Relaxed structures from a DFT study of these cases:
- Sb in place of one Ni atom in the top plane of the Ni-terminated δ-Ni2Si(100) surface; axes b < a < c
- Sb in place of one Ni atom 0.7 Å below the Ni-terminated δ-Ni2Si(100) surface; axes b < a < c
- Sb in place of one Ni atom 3.8 Å below the Ni-terminated δ-Ni2Si(100) surface; axes b < a < c
- Sb in place of one Ni atom 4.4 Å below the Ni-terminated δ-Ni2Si(100) surface; axes b < a < c

They can include metastable forms, forms that only their symmetry keeps from distorting, and reference structures, such as a clean host or a free molecule. Many lattices were held, and may come from another functional. Learned potentials proposed many of the starting structures, and made any amorphous part.

A slab (39 Ni, 1 Sb and 20 Si atoms), relaxed in rev-vdW-DF2 with the first 24 atoms held:
60
Lattice="7.9554 0 0 -3.4654 6.5672 0 0 0 25.6" pbc="T T F"
Ni 0.833 1.489 5.5
Ni -0.9 4.773 5.5
Ni 3.056 2.662 6.145
Ni 1.323 5.945 6.145
Si 6.811 0.446 6.372
Si 5.078 3.729 6.372
Si 2.833 0.446 6.732
Si 1.101 3.729 6.732
Ni -0.922 2.662 6.958
Ni -2.655 5.945 6.958
Ni 4.811 1.489 7.603
Ni 3.078 4.773 7.603
Ni 1.412 1.794 8.006
Ni -0.321 5.078 8.006
Ni 7.145 0.622 8.652
Ni 5.412 3.905 8.652
Si 3.39 2.838 8.878
Si 1.657 6.122 8.878
Si -0.588 2.838 9.238
Si -2.321 6.122 9.238
Ni 3.167 0.622 9.464
Ni 1.434 3.905 9.464
Ni 5.39 1.794 10.109
Ni 3.657 5.078 10.109
Ni 0.815 1.477 10.532
Ni -0.919 4.764 10.532
Ni 3.054 2.655 11.14
Ni 1.317 5.946 11.139
Si 6.804 0.443 11.404
Si 5.073 3.724 11.405
Si 2.819 0.437 11.741
Si 1.087 3.721 11.733
Ni -0.923 2.661 12.018
Ni -2.661 5.941 12.026
Ni 4.799 1.479 12.6
Ni 3.051 4.759 12.582
Ni 1.415 1.8 13.024
Ni -0.312 5.076 13.026
Ni 7.159 0.642 13.683
Ni 5.44 3.901 13.687
Si 3.399 2.85 13.909
Si 1.674 6.12 13.917
Si -0.581 2.838 14.312
Si -2.315 6.122 14.31
Ni 3.175 0.625 14.421
Ni 1.434 3.901 14.503
Ni 3.639 5.068 15.003
Ni 5.375 1.782 15.105
Ni 0.921 1.559 15.573
Ni -0.787 4.802 15.573
Ni 3.127 2.603 16.194
Ni 1.317 6.035 16.201
Si 6.871 0.41 16.448
Si 5.084 3.793 16.438
Si 2.752 0.401 16.667
Ni -0.941 2.65 16.799
Si 1.133 3.743 16.822
Ni -2.646 5.945 16.776
Ni 3.109 4.785 17.36
Sb 4.856 1.51 18.052

A slab (39 Ni, 1 Sb and 20 Si atoms), relaxed in rev-vdW-DF2 with the first 24 atoms held:
60
Lattice="7.9554 0 0 -3.4654 6.5672 0 0 0 25.6" pbc="T T F"
Ni 0.833 1.489 5.5
Ni -0.9 4.773 5.5
Ni 3.056 2.662 6.145
Ni 1.323 5.945 6.145
Si 6.811 0.446 6.372
Si 5.078 3.729 6.372
Si 2.833 0.446 6.732
Si 1.101 3.729 6.732
Ni -0.922 2.662 6.958
Ni -2.655 5.945 6.958
Ni 4.811 1.489 7.603
Ni 3.078 4.773 7.603
Ni 1.412 1.794 8.006
Ni -0.321 5.078 8.006
Ni 7.145 0.622 8.652
Ni 5.412 3.905 8.652
Si 3.39 2.838 8.878
Si 1.657 6.122 8.878
Si -0.588 2.838 9.238
Si -2.321 6.122 9.238
Ni 3.167 0.622 9.464
Ni 1.434 3.905 9.464
Ni 5.39 1.794 10.109
Ni 3.657 5.078 10.109
Ni 0.821 1.483 10.532
Ni -0.917 4.765 10.532
Ni 3.054 2.656 11.135
Ni 1.323 5.945 11.141
Si 6.81 0.446 11.376
Si 5.071 3.725 11.411
Si 2.828 0.44 11.745
Si 1.092 3.724 11.745
Ni -0.922 2.671 12.018
Ni -2.652 5.942 12.025
Ni 4.793 1.487 12.601
Ni 3.058 4.75 12.585
Ni 1.416 1.79 13.027
Ni -0.316 5.082 13.024
Ni 7.146 0.634 13.611
Ni 5.427 3.905 13.699
Si 3.392 2.842 13.918
Si 1.663 6.115 13.924
Si -0.603 2.813 14.322
Si -2.342 6.142 14.332
Ni 3.165 0.617 14.466
Ni 1.413 3.881 14.497
Ni 3.608 5.141 15.018
Ni 5.421 1.696 15.125
Ni -0.784 4.833 15.516
Ni 0.832 1.534 15.592
Ni 3.028 2.57 16.155
Si 5.017 3.687 16.186
Ni 1.372 5.943 16.199
Si 6.793 0.442 16.706
Si 2.879 0.396 16.768
Ni -2.603 5.953 16.816
Ni -0.935 2.74 16.871
Si 1.179 3.745 16.883
Ni 3.255 4.699 17.446
Sb 5.687 4.212 18.63

A slab (39 Ni, 1 Sb and 20 Si atoms), relaxed in rev-vdW-DF2 with the first 24 atoms held:
60
Lattice="7.9554 0 0 -3.4654 6.5672 0 0 0 25.6" pbc="T T F"
Ni 0.833 1.489 5.5
Ni -0.9 4.773 5.5
Ni 3.056 2.662 6.145
Ni 1.323 5.945 6.145
Si 6.811 0.446 6.372
Si 5.078 3.729 6.372
Si 2.833 0.446 6.732
Si 1.101 3.729 6.732
Ni -0.922 2.662 6.958
Ni -2.655 5.945 6.958
Ni 4.811 1.489 7.603
Ni 3.078 4.773 7.603
Ni 1.412 1.794 8.006
Ni -0.321 5.078 8.006
Ni 7.145 0.622 8.652
Ni 5.412 3.905 8.652
Si 3.39 2.838 8.878
Si 1.657 6.122 8.878
Si -0.588 2.838 9.238
Si -2.321 6.122 9.238
Ni 3.167 0.622 9.464
Ni 1.434 3.905 9.464
Ni 5.39 1.794 10.109
Ni 3.657 5.078 10.109
Ni 0.836 1.501 10.536
Ni -0.897 4.763 10.539
Ni 3.063 2.663 11.126
Ni 1.33 5.953 11.152
Si 6.818 0.456 11.344
Si 5.08 3.723 11.411
Si 2.838 0.449 11.743
Si 1.105 3.733 11.746
Ni -0.909 2.681 12.028
Ni -2.637 5.945 11.967
Ni 4.78 1.508 12.609
Ni 3.083 4.742 12.581
Ni 1.463 1.822 13.053
Ni -0.299 5.095 13.059
Ni 7.193 0.65 13.555
Ni 5.447 3.917 13.714
Si 1.698 6.136 13.895
Si 3.422 2.856 13.972
Si -2.298 6.161 14.231
Si -0.543 2.842 14.338
Ni 1.454 3.92 14.516
Ni 3.176 0.613 14.561
Ni 5.498 1.691 15.022
Ni 3.678 5.214 15.007
Ni 0.787 1.413 15.613
Ni -0.876 4.882 15.579
Ni 2.924 2.574 16.205
Si 4.974 3.616 16.202
Ni 1.432 5.916 16.17
Si 6.868 0.453 16.758
Si 2.933 0.379 16.887
Ni -0.9 2.772 16.878
Si 1.161 3.774 16.875
Ni 4.855 1.534 17.374
Ni 3.4 4.801 17.395
Sb -1.912 4.911 18.208

A slab (39 Ni, 1 Sb and 20 Si atoms), relaxed in rev-vdW-DF2 with the first 24 atoms held:
60
Lattice="7.9554 0 0 -3.4654 6.5672 0 0 0 25.6" pbc="T T F"
Ni 0.833 1.489 5.5
Ni -0.9 4.773 5.5
Ni 3.056 2.662 6.145
Ni 1.323 5.945 6.145
Si 6.811 0.446 6.372
Si 5.078 3.729 6.372
Si 2.833 0.446 6.732
Si 1.101 3.729 6.732
Ni -0.922 2.662 6.958
Ni -2.655 5.945 6.958
Ni 4.811 1.489 7.603
Ni 3.078 4.773 7.603
Ni 1.412 1.794 8.006
Ni -0.321 5.078 8.006
Ni 7.145 0.622 8.652
Ni 5.412 3.905 8.652
Si 3.39 2.838 8.878
Si 1.657 6.122 8.878
Si -0.588 2.838 9.238
Si -2.321 6.122 9.238
Ni 3.167 0.622 9.464
Ni 1.434 3.905 9.464
Ni 5.39 1.794 10.109
Ni 3.657 5.078 10.109
Ni 0.832 1.509 10.529
Ni -0.885 4.759 10.529
Ni 3.063 2.663 11.149
Ni 1.328 5.95 11.149
Si 6.816 0.464 11.373
Si 5.096 3.723 11.375
Si 2.839 0.448 11.757
Si 1.109 3.733 11.753
Ni -2.641 5.952 11.918
Ni -0.897 2.674 12.049
Ni 4.807 1.488 12.584
Ni 3.097 4.782 12.573
Ni 1.407 1.801 13.06
Ni -0.319 5.071 13.06
Ni 7.155 0.652 13.64
Ni 5.444 3.896 13.644
Si 3.417 2.853 13.879
Si 1.684 6.136 13.878
Si -2.328 6.118 14.151
Si -0.563 2.849 14.391
Ni 3.142 0.609 14.478
Ni 1.448 3.913 14.45
Ni 5.362 1.778 15.009
Ni 3.704 5.105 15.04
Ni 0.841 1.227 15.714
Ni -1.107 4.925 15.712
Ni 2.967 2.674 16.099
Ni 1.285 5.867 16.1
Si 6.705 0.411 16.609
Si 4.99 3.663 16.602
Ni -0.935 2.655 16.707
Si 2.931 0.497 16.781
Si 1.067 3.712 16.789
Ni 4.825 1.499 17.382
Ni 3.131 4.799 17.407
Sb -2.6 5.974 18.071

A slab (39 Ni, 1 Sb and 20 Si atoms), relaxed in rev-vdW-DF2 with the first 24 atoms held:
60
Lattice="7.9554 0 0 -3.4654 6.5672 0 0 0 25.6" pbc="T T F"
Ni 0.833 1.489 5.5
Ni -0.9 4.773 5.5
Ni 3.056 2.662 6.145
Ni 1.323 5.945 6.145
Si 6.811 0.446 6.372
Si 5.078 3.729 6.372
Si 2.833 0.446 6.732
Si 1.101 3.729 6.732
Ni -0.922 2.662 6.958
Ni -2.655 5.945 6.958
Ni 4.811 1.489 7.603
Ni 3.078 4.773 7.603
Ni 1.412 1.794 8.006
Ni -0.321 5.078 8.006
Ni 7.145 0.622 8.652
Ni 5.412 3.905 8.652
Si 3.39 2.838 8.878
Si 1.657 6.122 8.878
Si -0.588 2.838 9.238
Si -2.321 6.122 9.238
Ni 3.167 0.622 9.464
Ni 1.434 3.905 9.464
Ni 5.39 1.794 10.109
Ni 3.657 5.078 10.109
Ni 0.906 1.527 10.492
Ni -0.903 4.771 10.526
Si 6.854 0.468 11.208
Ni 3.096 2.683 11.181
Ni 1.339 5.954 11.168
Si 5.107 3.744 11.543
Si 2.861 0.443 11.751
Si 1.113 3.753 11.751
Ni -0.896 2.669 11.916
Ni -2.634 5.963 11.916
Ni 4.829 1.519 12.622
Ni 3.113 4.771 12.622
Ni 1.375 1.775 13.004
Ni -0.413 5.03 13.039
Ni 7.164 0.632 13.39
Si 3.294 2.788 13.734
Si 1.622 6.104 13.873
Si -0.59 2.815 14.184
Si -2.342 6.134 14.185
Ni 3.162 0.611 14.481
Ni 1.422 3.908 14.48
Ni 5.716 1.424 15.115
Ni 3.535 5.557 15.116
Ni -0.756 4.849 15.511
Ni 0.632 1.384 15.621
Sb 5.012 3.694 15.696
Ni 2.814 2.535 16.065
Ni 1.307 5.938 16.257
Si 2.781 0.396 16.861
Si 1.029 3.715 16.861
Si 6.743 0.41 17.054
Ni -1.019 2.75 17.101
Ni -2.637 5.816 17.101
Ni 4.697 1.637 17.45
Ni 3.135 4.596 17.45
Si 5.147 3.767 18.353

A slab (39 Ni, 1 Sb and 20 Si atoms), relaxed in rev-vdW-DF2 with the first 24 atoms held:
60
Lattice="7.9554 0 0 -3.4654 6.5672 0 0 0 25.6" pbc="T T F"
Ni 0.833 1.489 5.5
Ni -0.9 4.773 5.5
Ni 3.056 2.662 6.145
Ni 1.323 5.945 6.145
Si 6.811 0.446 6.372
Si 5.078 3.729 6.372
Si 2.833 0.446 6.732
Si 1.101 3.729 6.732
Ni -0.922 2.662 6.958
Ni -2.655 5.945 6.958
Ni 4.811 1.489 7.603
Ni 3.078 4.773 7.603
Ni 1.412 1.794 8.006
Ni -0.321 5.078 8.006
Ni 7.145 0.622 8.652
Ni 5.412 3.905 8.652
Si 3.39 2.838 8.878
Si 1.657 6.122 8.878
Si -0.588 2.838 9.238
Si -2.321 6.122 9.238
Ni 3.167 0.622 9.464
Ni 1.434 3.905 9.464
Ni 5.39 1.794 10.109
Ni 3.657 5.078 10.109
Ni 0.854 1.5 10.528
Ni -0.849 4.8 10.508
Ni 1.366 5.968 11.126
Ni 3.076 2.672 11.187
Si 5.115 3.749 11.172
Si 6.852 0.466 11.395
Si 2.837 0.469 11.768
Si 1.123 3.719 11.766
Ni -0.916 2.693 11.989
Ni -2.626 5.931 11.993
Ni 4.827 1.497 12.626
Ni 3.093 4.782 12.625
Ni -0.181 5.151 12.97
Ni 1.326 1.749 13.07
Ni 7.168 0.633 13.67
Si 3.257 2.768 13.848
Sb 5.689 4.045 13.844
Si 1.742 6.165 13.971
Ni 3.172 0.58 14.474
Ni 1.403 3.931 14.476
Si 0.994 0.12 15.019
Si -0.204 2.39 15.023
Ni 5.37 1.838 15.107
Ni 3.685 5.031 15.104
Ni -0.699 4.877 15.603
Ni 2.95 2.605 16.111
Ni 1.438 6.005 16.191
Si 2.867 0.325 16.887
Si 1.021 3.824 16.889
Ni 0.899 1.522 16.986
Ni -1.114 2.817 17.048
Si 4.772 3.567 17.001
Ni -2.634 5.698 17.046
Si 6.831 0.456 17.384
Ni 4.754 1.407 17.54
Ni 2.979 4.772 17.539

A slab (39 Ni, 1 Sb and 20 Si atoms), relaxed in rev-vdW-DF2 with the first 24 atoms held:
60
Lattice="7.9554 0 0 -3.4654 6.5672 0 0 0 25.6" pbc="T T F"
Ni 0.833 1.489 5.5
Ni -0.9 4.773 5.5
Ni 3.056 2.662 6.145
Ni 1.323 5.945 6.145
Si 6.811 0.446 6.372
Si 5.078 3.729 6.372
Si 2.833 0.446 6.732
Si 1.101 3.729 6.732
Ni -0.922 2.662 6.958
Ni -2.655 5.945 6.958
Ni 4.811 1.489 7.603
Ni 3.078 4.773 7.603
Ni 1.412 1.794 8.006
Ni -0.321 5.078 8.006
Ni 7.145 0.622 8.652
Ni 5.412 3.905 8.652
Si 3.39 2.838 8.878
Si 1.657 6.122 8.878
Si -0.588 2.838 9.238
Si -2.321 6.122 9.238
Ni 3.167 0.622 9.464
Ni 1.434 3.905 9.464
Ni 5.39 1.794 10.109
Ni 3.657 5.078 10.109
Ni -0.966 4.738 10.548
Ni 0.752 1.446 10.586
Ni 3.118 2.693 11.111
Ni 1.259 5.911 11.127
Si 6.723 0.399 11.469
Si 5.063 3.72 11.499
Si 2.755 0.565 11.658
Si 1.158 3.595 11.658
Ni -0.931 2.626 12.138
Ni -2.689 5.956 12.137
Ni 4.731 1.41 12.723
Ni 2.969 4.748 12.723
Ni 1.44 1.807 13.132
Sb -0.425 5.019 13.232
Ni 7.155 0.625 13.716
Ni 5.351 3.87 13.791
Si 3.325 2.801 14.109
Si 1.838 6.214 14.387
Ni 3.092 0.545 14.715
Si -0.727 2.655 14.668
Ni 1.331 3.882 14.716
Si -2.548 6.105 14.667
Ni 5.219 1.801 15.251
Ni 3.568 4.928 15.251
Ni 0.923 1.532 15.752
Ni -0.987 4.722 15.87
Ni 3.013 2.635 16.358
Ni 1.193 5.871 16.499
Ni -0.993 2.515 16.999
Ni -2.811 5.961 16.998
Si 2.722 0.438 17.061
Si 1.036 3.633 17.061
Si 4.991 3.678 17.105
Si 6.587 0.322 17.397
Ni 4.685 1.475 17.703
Ni 3 4.668 17.704

A slab (39 Ni, 1 Sb and 20 Si atoms), relaxed in rev-vdW-DF2 with the first 24 atoms held:
60
Lattice="7.9554 0 0 -3.4654 6.5672 0 0 0 25.6" pbc="T T F"
Ni 0.833 1.489 5.5
Ni -0.9 4.773 5.5
Ni 3.056 2.662 6.145
Ni 1.323 5.945 6.145
Si 6.811 0.446 6.372
Si 5.078 3.729 6.372
Si 2.833 0.446 6.732
Si 1.101 3.729 6.732
Ni -0.922 2.662 6.958
Ni -2.655 5.945 6.958
Ni 4.811 1.489 7.603
Ni 3.078 4.773 7.603
Ni 1.412 1.794 8.006
Ni -0.321 5.078 8.006
Ni 7.145 0.622 8.652
Ni 5.412 3.905 8.652
Si 3.39 2.838 8.878
Si 1.657 6.122 8.878
Si -0.588 2.838 9.238
Si -2.321 6.122 9.238
Ni 3.167 0.622 9.464
Ni 1.434 3.905 9.464
Ni 5.39 1.794 10.109
Ni 3.657 5.078 10.109
Ni 0.783 1.541 10.524
Ni -0.84 4.737 10.555
Ni 3.05 2.64 11.121
Ni 1.351 5.981 11.165
Si 5.088 3.686 11.406
Si 6.804 0.494 11.528
Si 2.89 0.467 11.724
Si 1.081 3.704 11.712
Ni -2.65 5.96 11.748
Ni -0.878 2.693 12.35
Ni 3.074 4.645 12.559
Ni 4.794 1.607 12.733
Ni 1.397 1.63 12.998
Sb -1.374 5.011 13.61
Si 1.717 6.106 13.704
Ni 7.433 0.234 13.804
Si 3.135 2.725 13.968
Ni 0.871 3.865 14.044
Ni 3.286 0.465 14.552
Si -0.7 2.314 14.692
Ni 5.195 3.408 14.934
Ni 2.875 4.72 15.069
Ni 5.587 0.997 15.448
Ni 1.16 1.271 15.607
Si 4.778 5.634 15.65
Ni 3.337 2.455 16.223
Ni -0.86 4.689 16.168
Si 1.32 3.47 16.59
Ni 1.293 5.71 16.742
Si 2.928 0.399 17.002
Ni -0.709 2.315 17.006
Si 5.391 3.617 17.404
Ni 3.375 4.557 17.459
Si 6.652 0.195 17.661
Ni -2.536 6.068 17.662
Ni 4.855 1.465 17.816
